Relaxed surfaces of LiCsSn2 (P63/mmc)

Miller indices refer to the conventional cell with roughly a = 9.4 Å, c = 15.4 Å. A slab's termination, or an adsorbate's site, needn't be the most stable one. Unless it was free, the lattice is the bulk crystal's, which may come from another functional.

A (10-10) slab (16 Cs, 16 Li and 32 Sn atoms), relaxed in r2SCAN+rVV10:
64
Lattice="9.3985 0 0 0 15.5607 0 0 0 32.6587" pbc="T T F"
Li 4.699 7.643 8.215
Cs 0 0.202 8.641
Sn 3.246 1.572 9.847
Sn 6.153 1.572 9.847
Sn 3.172 6.237 9.974
Sn 6.226 6.237 9.974
Cs 2.366 11.574 10.068
Cs 7.032 11.574 10.068
Sn 4.699 14.703 10.648
Li 4.699 3.872 10.694
Cs 0 4.107 10.818
Sn 4.699 8.671 10.856
Sn 0 13.875 11.922
Sn 0 9.359 12.003
Li 2.396 15.519 12.156
Li 7.003 15.519 12.156
Li 2.343 7.801 12.289
Li 7.055 7.801 12.289
Sn 4.699 1.555 12.478
Sn 4.699 6.197 12.498
Sn 0 0.807 13.492
Cs 4.699 11.716 13.524
Sn 0 6.961 13.723
Li 0 11.664 13.743
Sn 1.503 13.969 14.469
Sn 7.895 13.969 14.469
Sn 1.497 9.396 14.573
Sn 7.901 9.396 14.573
Cs 2.185 3.84 14.745
Cs 7.213 3.84 14.745
Li 0 0.05 16.231
Cs 4.699 -0.002 16.269
Li 0 7.831 16.428
Cs 4.699 7.779 16.39
Cs 2.185 11.621 17.914
Cs 7.213 11.621 17.914
Sn 1.497 1.615 18.086
Sn 7.901 1.615 18.086
Sn 1.503 6.188 18.19
Sn 7.895 6.188 18.19
Li 0 3.884 18.916
Sn 0 14.741 18.936
Cs 4.699 3.936 19.135
Sn 0 8.587 19.167
Sn 4.699 9.336 20.18
Sn 4.699 13.977 20.16
Li 2.343 0.021 20.37
Li 7.055 0.021 20.37
Li 2.396 7.739 20.503
Li 7.003 7.739 20.503
Sn 0 1.579 20.656
Sn 0 6.095 20.737
Sn 4.699 0.891 21.802
Cs 0 11.887 21.841
Sn 4.699 6.923 22.011
Li 4.699 11.653 21.965
Cs 2.366 3.794 22.591
Cs 7.032 3.794 22.591
Sn 3.172 14.018 22.684
Sn 6.226 14.018 22.684
Sn 3.246 9.353 22.811
Sn 6.153 9.353 22.811
Cs 0 7.983 24.017
Li 4.699 15.423 24.444

A (11-20) slab (24 Cs, 24 Li and 48 Sn atoms), relaxed in r2SCAN+rVV10:
96
Lattice="15.5607 0 0 0 16.2787 0 0 0 30.4777" pbc="T T F"
Li 0.08 12.278 8.078
Li 7.7 12.278 8.078
Cs 3.89 7.108 8.266
Cs 11.671 8.805 8.32
Sn 9.165 6.022 8.802
Sn 14.177 6.022 8.802
Sn 1.551 10.126 8.841
Sn 6.229 10.126 8.841
Li 11.671 5.181 10.203
Li 3.89 11.148 10.207
Li 7.824 8.087 10.307
Li 15.517 8.087 10.307
Sn 8.695 10.906 10.348
Sn 14.646 10.906 10.348
Sn 9.192 3.601 10.393
Sn 14.149 3.601 10.393
Sn 1.493 12.746 10.395
Sn 6.287 12.746 10.395
Sn 0.937 5.389 10.456
Sn 6.844 5.389 10.456
Cs -0.001 0.087 10.856
Cs 7.782 0.087 10.856
Cs 3.89 2.973 10.875
Cs 11.671 13.26 10.992
Sn 9.398 6.226 11.838
Sn 13.943 6.226 11.838
Sn 1.557 10.119 11.786
Sn 6.223 10.119 11.786
Cs 11.671 9.398 12.627
Cs 3.89 6.752 12.672
Li 0.032 4.117 12.839
Li 7.748 4.117 12.839
Li 7.86 12.232 12.809
Li 15.481 12.232 12.809
Cs 11.671 1.701 12.927
Cs 3.89 14.806 13.019
Sn 1.633 1.853 13.759
Sn 6.147 1.853 13.759
Sn 9.384 14.454 13.773
Sn 13.957 14.454 13.773
Li 0.043 0.015 15.239
Li 7.737 0.015 15.239
Li 3.89 2.677 15.239
Sn 8.571 2.746 15.239
Sn 14.77 2.746 15.239
Sn 1.659 4.435 15.239
Sn 6.121 4.435 15.239
Cs 11.671 5.266 15.239
Cs 7.84 8.008 15.239
Cs 15.501 8.008 15.239
Cs 3.89 11.026 15.239
Sn 9.429 11.837 15.239
Sn 13.912 11.837 15.239
Sn 0.81 13.525 15.239
Sn 6.971 13.525 15.239
Li 11.671 13.605 15.239
Sn 1.633 1.853 16.719
Sn 6.147 1.853 16.719
Sn 9.384 14.454 16.705
Sn 13.957 14.454 16.705
Cs 3.89 14.806 17.459
Cs 11.671 1.701 17.551
Li 0.032 4.117 17.638
Li 7.748 4.117 17.638
Li 7.86 12.232 17.669
Li 15.481 12.232 17.669
Cs 3.89 6.752 17.805
Cs 11.671 9.398 17.85
Sn 9.398 6.226 18.64
Sn 13.943 6.226 18.64
Sn 1.557 10.119 18.692
Sn 6.223 10.119 18.692
Cs 11.671 13.26 19.486
Cs -0.001 0.087 19.622
Cs 7.782 0.087 19.622
Cs 3.89 2.973 19.603
Sn 0.937 5.389 20.022
Sn 6.844 5.389 20.022
Sn 9.192 3.601 20.085
Sn 14.149 3.601 20.085
Sn 8.695 10.906 20.13
Sn 14.646 10.906 20.13
Sn 1.493 12.746 20.082
Sn 6.287 12.746 20.082
Li 7.824 8.087 20.17
Li 15.517 8.087 20.17
Li 11.671 5.181 20.274
Li 3.89 11.148 20.271
Sn 1.551 10.126 21.637
Sn 6.229 10.126 21.637
Sn 9.165 6.022 21.676
Sn 14.177 6.022 21.676
Cs 3.89 7.108 22.212
Cs 11.671 8.805 22.158
Li 0.08 12.278 22.4
Li 7.7 12.278 22.4

A (11-22) slab (24 Cs, 24 Li and 48 Sn atoms), relaxed in r2SCAN+rVV10 with the first 44 atoms held:
96
Lattice="16.2787 0 0 0 18.1788 0 0 0 28.6614" pbc="T T F"
Sn 14.428 3.612 12.212
Sn 9.99 12.702 12.212
Cs 5.219 0.9 12.319
Li 13.566 0.9 12.319
Li 4.07 5.445 12.319
Li 12.209 5.445 12.319
Cs 2.92 9.99 12.319
Li 10.852 9.99 12.319
Li 4.07 14.535 12.319
Li 12.209 14.535 12.319
Sn 9.99 7.278 12.426
Sn 14.428 16.367 12.426
Sn 11.841 2.84 13.491
Sn 12.577 11.929 13.491
Sn 2.713 3.54 13.914
Sn 1.851 6.393 13.892
Sn 5.426 12.629 13.914
Sn 6.289 15.482 13.892
Cs 6.679 8.868 14.177
Cs 1.46 17.957 14.177
Li 0 4.23 14.331
Cs 8.139 4.23 14.331
Cs 0 13.32 14.331
Li 8.139 13.32 14.331
Cs 14.819 8.682 14.484
Cs 9.599 17.772 14.484
Sn 13.566 4.921 14.748
Sn 10.852 14.01 14.748
Sn 14.428 2.068 14.769
Sn 9.99 11.157 14.769
Sn 4.438 5.621 15.17
Sn 3.702 14.71 15.17
Sn 6.289 1.183 16.235
Sn 1.851 10.272 16.235
Li 4.07 3.016 16.342
Li 12.209 3.016 16.342
Li 2.713 7.56 16.342
Cs 11.06 7.56 16.342
Li 4.07 12.105 16.342
Li 12.209 12.105 16.342
Li 5.426 16.65 16.342
Cs 13.358 16.65 16.342
Sn 1.851 4.848 16.449
Sn 6.289 13.938 16.449
Sn 6.157 6.093 8.108
Sn 2.083 15.151 8.137
Li 5.313 3.497 8.176
Li 12.31 16.93 8.402
Cs 13.376 3.292 8.624
Sn 3.587 5.263 9.43
Sn 4.434 14.171 9.467
Cs 13.312 11.431 9.555
Sn 11.018 6.052 9.817
Sn 10.191 8.81 9.812
Sn 13.608 15.102 9.911
Sn 14.446 17.951 9.886
Li 8.185 6.642 10.163
Cs 6.912 10.976 10.189
Li 0.137 15.793 10.153
Cs 9.588 2.628 10.341
Cs 1.426 1.919 10.401
Cs 8 15.384 10.454
Cs 0.035 6.55 10.566
Sn 5.348 7.275 10.616
Sn 6.208 4.411 10.705
Sn 2.872 16.468 10.676
Sn 1.861 13.604 10.769
Sn 11.775 17.211 11.144
Sn 12.655 8.023 11.248
Sn 4.533 9.375 17.419
Sn 3.722 0.426 17.599
Cs 0.001 2.018 18.004
Sn 10.136 4.047 18.013
Sn 14.443 13.153 17.95
Cs 15.062 6.71 18.143
Sn 13.551 10.293 18.08
Cs 6.7 6.111 18.229
Cs 8.088 11.207 18.217
Cs 9.417 15.439 18.213
Sn 11.032 1.22 18.288
Li 8.218 1.831 18.511
Li 0.121 10.941 18.55
Cs 2.098 14.878 18.679
Sn 5.496 2.541 18.793
Sn 1.99 8.696 18.811
Sn 6.387 17.816 18.773
Sn 3.023 11.363 18.899
Sn 12.74 3.435 19.308
Sn 11.891 12.577 19.25
Cs 3.077 5.361 19.985
Li 4.412 0.574 20.369
Li 11.024 5.354 20.42
Li 12.324 10.164 20.595
Sn 14.486 11.868 20.561
Sn 10.007 2.755 20.671
Li 12.201 1.154 20.884

A (11-22) slab (24 Cs, 24 Li and 48 Sn atoms), relaxed in r2SCAN+rVV10 with the first 44 atoms held:
96
Lattice="16.2787 0 0 0 18.1788 0 0 0 28.6614" pbc="T T F"
Sn 14.428 3.612 12.212
Sn 9.99 12.702 12.212
Cs 5.219 0.9 12.319
Li 13.566 0.9 12.319
Li 4.07 5.445 12.319
Li 12.209 5.445 12.319
Cs 2.92 9.99 12.319
Li 10.852 9.99 12.319
Li 4.07 14.535 12.319
Li 12.209 14.535 12.319
Sn 9.99 7.278 12.426
Sn 14.428 16.367 12.426
Sn 11.841 2.84 13.491
Sn 12.577 11.929 13.491
Sn 2.713 3.54 13.914
Sn 1.851 6.393 13.892
Sn 5.426 12.629 13.914
Sn 6.289 15.482 13.892
Cs 6.679 8.868 14.177
Cs 1.46 17.957 14.177
Li 0 4.23 14.331
Cs 8.139 4.23 14.331
Cs 0 13.32 14.331
Li 8.139 13.32 14.331
Cs 14.819 8.682 14.484
Cs 9.599 17.772 14.484
Sn 13.566 4.921 14.748
Sn 10.852 14.01 14.748
Sn 14.428 2.068 14.769
Sn 9.99 11.157 14.769
Sn 4.438 5.621 15.17
Sn 3.702 14.71 15.17
Sn 6.289 1.183 16.235
Sn 1.851 10.272 16.235
Li 4.07 3.016 16.342
Li 12.209 3.016 16.342
Li 2.713 7.56 16.342
Cs 11.06 7.56 16.342
Li 4.07 12.105 16.342
Li 12.209 12.105 16.342
Li 5.426 16.65 16.342
Cs 13.358 16.65 16.342
Sn 1.851 4.848 16.449
Sn 6.289 13.938 16.449
Sn 6.151 6.099 8.103
Sn 2.117 15.193 8.12
Li 5.301 3.505 8.168
Li 12.328 16.923 8.392
Cs 13.379 3.3 8.626
Sn 3.581 5.271 9.427
Cs 13.237 11.433 9.53
Sn 4.442 14.171 9.458
Sn 11.013 6.05 9.815
Sn 10.182 8.806 9.811
Sn 13.616 15.097 9.91
Sn 14.45 17.952 9.884
Li 0.134 15.799 10.135
Li 8.181 6.64 10.164
Cs 6.92 10.972 10.206
Cs 9.586 2.631 10.345
Cs 1.426 1.938 10.414
Cs 8.014 15.385 10.46
Cs 0.03 6.557 10.572
Sn 5.346 7.276 10.615
Sn 6.202 4.411 10.697
Sn 2.865 16.472 10.68
Sn 1.871 13.613 10.751
Sn 11.783 17.207 11.136
Sn 12.651 8.023 11.243
Sn 4.535 9.377 17.412
Sn 3.719 0.424 17.597
Cs 16.259 2.031 18.016
Sn 10.12 4.039 17.975
Sn 13.571 10.288 18.019
Sn 14.434 13.157 17.979
Cs 15.058 6.715 18.165
Cs 8.087 11.188 18.232
Cs 9.43 15.424 18.238
Sn 11.039 1.222 18.302
Cs 6.714 6.115 18.25
Li 8.223 1.823 18.511
Li 0.121 10.949 18.55
Cs 2.089 14.88 18.682
Sn 5.496 2.536 18.791
Sn 1.994 8.7 18.81
Sn 6.385 17.813 18.771
Sn 3.027 11.366 18.895
Sn 11.872 12.511 19.24
Sn 12.717 3.477 19.298
Cs 3.088 5.367 19.985
Li 10.977 5.443 20.35
Li 4.408 0.571 20.367
Li 12.286 10.033 20.497
Sn 14.445 11.789 20.558
Sn 9.995 2.807 20.654
Li 12.186 1.21 20.9

A (10-12) slab (16 Cs, 16 Li and 32 Sn atoms), relaxed in r2SCAN+rVV10 with the first 22 atoms held:
64
Lattice="9.3985 0 0 0 22.5196 0 0 0 27.6284" pbc="T T F"
Sn 4.699 9.706 11.922
Cs 2.17 12.892 12.011
Cs 7.228 12.892 12.011
Sn 4.699 20.434 12.431
Sn 0 19.154 12.522
Li 4.699 0.727 12.877
Cs 0 0.577 13.02
Sn 3.206 7.836 13.709
Sn 6.193 7.836 13.709
Cs 0 5.376 13.814
Li 4.699 5.376 13.814
Li 0 16.636 13.814
Cs 4.699 16.636 13.814
Sn 3.206 2.916 13.919
Sn 6.193 2.916 13.919
Cs 0 10.175 14.608
Li 4.699 10.025 14.752
Sn 0 14.118 15.106
Sn 4.699 12.838 15.198
Cs 2.17 20.38 15.617
Cs 7.228 20.38 15.617
Sn 4.699 1.046 15.706
Li 0 10.6 7.633
Sn 1.521 8.383 8.224
Sn 7.878 8.383 8.224
Cs 0 21.995 8.365
Cs 4.699 16.706 8.947
Li 0 15.783 9.307
Sn 4.699 20.306 9.308
Sn 0 18.557 9.563
Cs 2.561 4.095 10.227
Cs 6.837 4.095 10.227
Sn 0 6.991 10.257
Sn 0 9.992 10.382
Sn 3.226 22.431 10.642
Sn 6.173 22.431 10.642
Li 2.413 19.617 10.903
Li 6.986 19.617 10.903
Li 2.335 8.481 10.983
Li 7.063 8.481 10.983
Sn 4.699 6.871 11.334
Sn 1.518 16.809 11.426
Sn 7.88 16.809 11.426
Sn 4.699 3.887 16.316
Sn 1.502 16.447 16.251
Sn 7.897 16.447 16.251
Li 2.268 2.31 16.609
Li 7.13 2.31 16.609
Li 2.345 13.655 16.722
Li 7.053 13.655 16.722
Sn 3.18 10.917 16.937
Sn 6.219 10.917 16.937
Sn 0 3.834 17.18
Cs 2.527 6.691 17.413
Cs 6.872 6.691 17.413
Sn 0 0.808 17.476
Sn 0 14.542 18.077
Sn 4.699 13.168 18.186
Li 0 17.276 18.457
Cs 4.699 16.697 18.648
Li 4.699 10.703 19.282
Sn 1.426 2.602 19.433
Sn 7.972 2.602 19.433
Cs 4.699 0.941 19.594

A (10-13) slab (24 Cs, 24 Li and 48 Sn atoms), relaxed in r2SCAN+rVV10 with the first 40 atoms held:
96
Lattice="9.3985 0 0 4.6992 28.9547 0 0 0 29.8672" pbc="T T F"
Cs 4.699 23.961 12.453
Li 9.398 23.787 12.564
Cs 4.699 1.499 12.929
Li 9.398 1.499 12.929
Li 7.049 15.976 12.929
Li 11.748 15.976 12.929
Sn 9.398 17.553 12.88
Sn 4.699 14.399 12.978
Li 4.699 8.165 13.293
Cs 9.398 7.99 13.405
Sn 9.398 26.459 13.548
Sn 4.699 27.732 13.707
Sn 4.699 17.159 14.101
Sn 3.206 10.11 14.741
Sn 6.193 10.11 14.741
Cs 7.228 20.267 14.807
Cs 11.569 20.267 14.807
Sn 7.905 24.277 14.939
Sn 10.892 24.277 14.939
Li 4.699 12.544 15.116
Cs 9.398 12.544 15.116
Li 7.049 27.021 15.116
Li 11.748 27.021 15.116
Sn 1.494 0.811 15.293
Sn 7.905 0.811 15.293
Cs 2.17 4.821 15.425
Cs 7.228 4.821 15.425
Sn 3.206 14.978 15.491
Sn 6.193 14.978 15.491
Sn 4.699 7.929 16.131
Sn 9.398 26.311 16.525
Sn 4.699 27.584 16.683
Cs 9.398 17.097 16.827
Li 4.699 16.923 16.938
Li 2.35 9.112 17.303
Li 7.049 9.112 17.303
Sn 4.699 10.689 17.254
Cs 4.699 23.589 17.303
Li 9.398 23.589 17.303
Sn 9.398 7.535 17.352
Li 9.398 1.979 8.164
Sn 9.398 21.472 8.55
Li 9.398 15.433 8.891
Sn 9.398 4.469 9.222
Sn 4.699 5.984 9.231
Cs 4.699 15.563 9.42
Sn 9.398 24.122 9.698
Cs 4.699 20.059 9.839
Sn 7.905 17.203 10.387
Sn 10.892 17.203 10.387
Sn 1.521 2.168 10.532
Sn 7.878 2.168 10.532
Cs 7.082 27.214 10.629
Cs 11.715 27.214 10.629
Li 2.446 4.935 10.667
Li 6.953 4.935 10.667
Li 9.398 19.658 10.73
Sn 3.18 7.763 10.96
Sn 6.219 7.763 10.96
Sn 7.875 21.981 11.098
Sn 10.922 21.981 11.098
Cs 2.534 11.551 11.333
Cs 6.864 11.551 11.333
Sn 9.398 14.801 11.607
Sn 9.398 4.146 12.131
Sn 4.699 5.581 12.336
Cs 4.699 1.068 17.55
Li 9.398 1.248 17.706
Sn 9.398 20.813 18.206
Sn 4.699 19.387 18.26
Sn 9.398 10.301 18.542
Cs 2.485 13.31 18.788
Cs 6.914 13.31 18.788
Sn 1.487 3.136 19.277
Sn 7.911 3.136 19.277
Cs 4.699 5.746 19.504
Sn 3.176 17.145 19.463
Sn 6.223 17.145 19.463
Li 9.398 5.686 19.615
Sn 7.909 22.99 19.635
Sn 10.888 22.99 19.635
Cs 7.076 26.736 19.574
Cs 11.721 26.736 19.574
Li 7.062 20.211 19.789
Li 11.735 20.211 19.789
Sn 1.452 8.154 19.927
Sn 7.946 8.154 19.927
Sn 9.398 0.908 20.617
Cs 4.699 9.752 20.954
Sn 4.699 19.155 21.198
Sn 9.398 21.135 21.268
Li 4.699 16.464 21.686
Li 2.27 2.11 21.801
Li 7.129 2.11 21.801
Sn 9.398 3.745 21.811
Cs 9.398 17.568 21.813

A (10-13) slab (24 Cs, 24 Li and 48 Sn atoms), relaxed in r2SCAN+rVV10 with the first 40 atoms held:
96
Lattice="9.3985 0 0 4.6992 28.9547 0 0 0 29.8672" pbc="T T F"
Cs 4.699 23.961 12.453
Li 9.398 23.787 12.564
Cs 4.699 1.499 12.929
Li 9.398 1.499 12.929
Li 7.049 15.976 12.929
Li 11.748 15.976 12.929
Sn 9.398 17.553 12.88
Sn 4.699 14.399 12.978
Li 4.699 8.165 13.293
Cs 9.398 7.99 13.405
Sn 9.398 26.459 13.548
Sn 4.699 27.732 13.707
Sn 4.699 17.159 14.101
Sn 3.206 10.11 14.741
Sn 6.193 10.11 14.741
Cs 7.228 20.267 14.807
Cs 11.569 20.267 14.807
Sn 7.905 24.277 14.939
Sn 10.892 24.277 14.939
Li 4.699 12.544 15.116
Cs 9.398 12.544 15.116
Li 7.049 27.021 15.116
Li 11.748 27.021 15.116
Sn 1.494 0.811 15.293
Sn 7.905 0.811 15.293
Cs 2.17 4.821 15.425
Cs 7.228 4.821 15.425
Sn 3.206 14.978 15.491
Sn 6.193 14.978 15.491
Sn 4.699 7.929 16.131
Sn 9.398 26.311 16.525
Sn 4.699 27.584 16.683
Cs 9.398 17.097 16.827
Li 4.699 16.923 16.938
Li 2.35 9.112 17.303
Li 7.049 9.112 17.303
Sn 4.699 10.689 17.254
Cs 4.699 23.589 17.303
Li 9.398 23.589 17.303
Sn 9.398 7.535 17.352
Li 9.398 1.991 8.155
Sn 9.398 21.488 8.539
Li 9.398 15.434 8.888
Sn 9.398 4.477 9.227
Sn 4.699 5.939 9.247
Cs 4.699 15.539 9.418
Sn 9.398 24.134 9.701
Cs 4.699 20.01 9.908
Sn 7.903 17.195 10.388
Sn 10.894 17.195 10.388
Sn 1.515 2.159 10.528
Sn 7.883 2.159 10.528
Cs 7.079 27.226 10.63
Cs 11.718 27.226 10.63
Li 2.441 4.934 10.684
Li 6.957 4.934 10.684
Li 9.398 19.653 10.715
Sn 3.191 7.77 10.947
Sn 6.207 7.77 10.947
Sn 7.877 21.986 11.091
Sn 10.92 21.986 11.091
Cs 2.538 11.544 11.336
Cs 6.86 11.544 11.336
Sn 9.398 14.803 11.609
Sn 9.398 4.146 12.129
Sn 4.699 5.575 12.334
Cs 4.699 1.078 17.558
Li 9.398 1.25 17.71
Sn 4.699 19.403 18.243
Sn 9.398 20.822 18.198
Sn 9.398 10.304 18.53
Cs 2.488 13.313 18.801
Cs 6.91 13.313 18.801
Sn 1.491 3.138 19.274
Sn 7.907 3.138 19.274
Sn 3.176 17.159 19.444
Sn 6.222 17.159 19.444
Cs 4.699 5.762 19.519
Li 9.398 5.689 19.618
Sn 7.908 22.997 19.631
Sn 10.889 22.997 19.631
Cs 7.075 26.747 19.584
Cs 11.722 26.747 19.584
Li 7.058 20.219 19.779
Li 11.738 20.219 19.779
Sn 1.451 8.163 19.926
Sn 7.947 8.163 19.926
Sn 9.398 0.915 20.619
Cs 4.699 9.768 20.965
Sn 4.699 19.159 21.183
Sn 9.398 21.14 21.261
Li 4.699 16.454 21.663
Li 2.291 2.12 21.784
Li 7.108 2.12 21.784
Sn 9.398 3.742 21.807
Cs 9.398 17.567 21.808

A (10-12) slab (16 Cs, 16 Li and 32 Sn atoms), relaxed in r2SCAN+rVV10 with the first 22 atoms held:
64
Lattice="9.3985 0 0 0 22.5196 0 0 0 27.5236" pbc="T T F"
Sn 4.699 9.706 11.922
Cs 2.17 12.892 12.011
Cs 7.228 12.892 12.011
Sn 4.699 20.434 12.431
Sn 0 19.154 12.522
Li 4.699 0.727 12.877
Cs 0 0.577 13.02
Sn 3.206 7.836 13.709
Sn 6.193 7.836 13.709
Cs 0 5.376 13.814
Li 4.699 5.376 13.814
Li 0 16.636 13.814
Cs 4.699 16.636 13.814
Sn 3.206 2.916 13.919
Sn 6.193 2.916 13.919
Cs 0 10.175 14.608
Li 4.699 10.025 14.752
Sn 0 14.118 15.106
Sn 4.699 12.838 15.198
Cs 2.17 20.38 15.617
Cs 7.228 20.38 15.617
Sn 4.699 1.046 15.706
Li 0 10.713 7.724
Sn 1.462 8.313 8.131
Sn 7.936 8.313 8.131
Cs 4.699 10.093 8.13
Li 4.699 0.13 8.363
Cs 0 21.956 8.398
Cs 4.699 16.484 8.927
Li 0 15.673 9.232
Sn 4.699 20.115 9.395
Sn 0 18.514 9.518
Sn 0 6.885 10.182
Cs 2.572 4.037 10.266
Cs 6.827 4.037 10.266
Sn 0 9.874 10.353
Sn 3.187 22.367 10.686
Sn 6.211 22.367 10.686
Li 2.344 19.541 10.887
Li 7.055 19.541 10.887
Li 2.315 8.366 10.99
Li 7.084 8.366 10.99
Sn 4.699 6.84 11.314
Sn 1.498 16.796 11.405
Sn 7.901 16.796 11.405
Sn 1.512 16.435 16.244
Sn 7.886 16.435 16.244
Sn 4.699 3.898 16.315
Li 2.297 2.354 16.534
Li 7.101 2.354 16.534
Li 2.399 13.567 16.715
Li 7 13.567 16.715
Sn 0 0.77 16.921
Sn 3.21 10.805 16.932
Sn 6.188 10.805 16.932
Sn 0 3.775 17.422
Cs 2.554 6.821 17.506
Cs 6.844 6.821 17.506
Sn 0 14.489 18.042
Sn 4.699 12.872 18.287
Li 0 17.204 18.47
Cs 4.699 16.425 18.744
Sn 1.484 1.93 19.226
Sn 7.914 1.93 19.226

A (10-12) slab (16 Cs, 16 Li and 32 Sn atoms), relaxed in r2SCAN+rVV10 with the first 22 atoms held:
64
Lattice="9.3985 0 0 0 22.5196 0 0 0 27.5236" pbc="T T F"
Sn 4.699 9.706 11.922
Cs 2.17 12.892 12.011
Cs 7.228 12.892 12.011
Sn 4.699 20.434 12.431
Sn 0 19.154 12.522
Li 4.699 0.727 12.877
Cs 0 0.577 13.02
Sn 3.206 7.836 13.709
Sn 6.193 7.836 13.709
Cs 0 5.376 13.814
Li 4.699 5.376 13.814
Li 0 16.636 13.814
Cs 4.699 16.636 13.814
Sn 3.206 2.916 13.919
Sn 6.193 2.916 13.919
Cs 0 10.175 14.608
Li 4.699 10.025 14.752
Sn 0 14.118 15.106
Sn 4.699 12.838 15.198
Cs 2.17 20.38 15.617
Cs 7.228 20.38 15.617
Sn 4.699 1.046 15.706
Li 0 10.642 7.683
Sn 1.465 8.262 8.144
Sn 7.933 8.262 8.144
Cs 4.699 10.046 8.121
Li 4.699 0.192 8.344
Cs 0 21.969 8.332
Cs 4.699 16.522 8.918
Li 0 15.696 9.226
Sn 4.699 20.148 9.387
Sn 0 18.531 9.522
Cs 2.579 4.037 10.209
Cs 6.819 4.037 10.209
Sn 0 6.876 10.215
Sn 0 9.869 10.331
Sn 3.188 22.375 10.687
Sn 6.21 22.375 10.687
Li 2.347 19.556 10.884
Li 7.051 19.556 10.884
Li 2.315 8.364 10.998
Li 7.084 8.364 10.998
Sn 4.699 6.834 11.323
Sn 1.499 16.803 11.401
Sn 7.899 16.803 11.401
Sn 1.513 16.434 16.248
Sn 7.885 16.434 16.248
Sn 4.699 3.91 16.3
Li 2.236 2.375 16.48
Li 7.162 2.375 16.48
Li 2.403 13.58 16.717
Li 6.995 13.58 16.717
Sn 3.205 10.82 16.929
Sn 6.194 10.82 16.929
Sn 0 0.693 17.176
Cs 2.576 6.863 17.5
Cs 6.822 6.863 17.5
Sn 0 3.844 17.645
Sn 0 14.489 18.044
Sn 4.699 12.868 18.299
Li 0 17.204 18.471
Cs 4.699 16.426 18.742
Sn 1.594 2.002 19.233
Sn 7.805 2.002 19.233
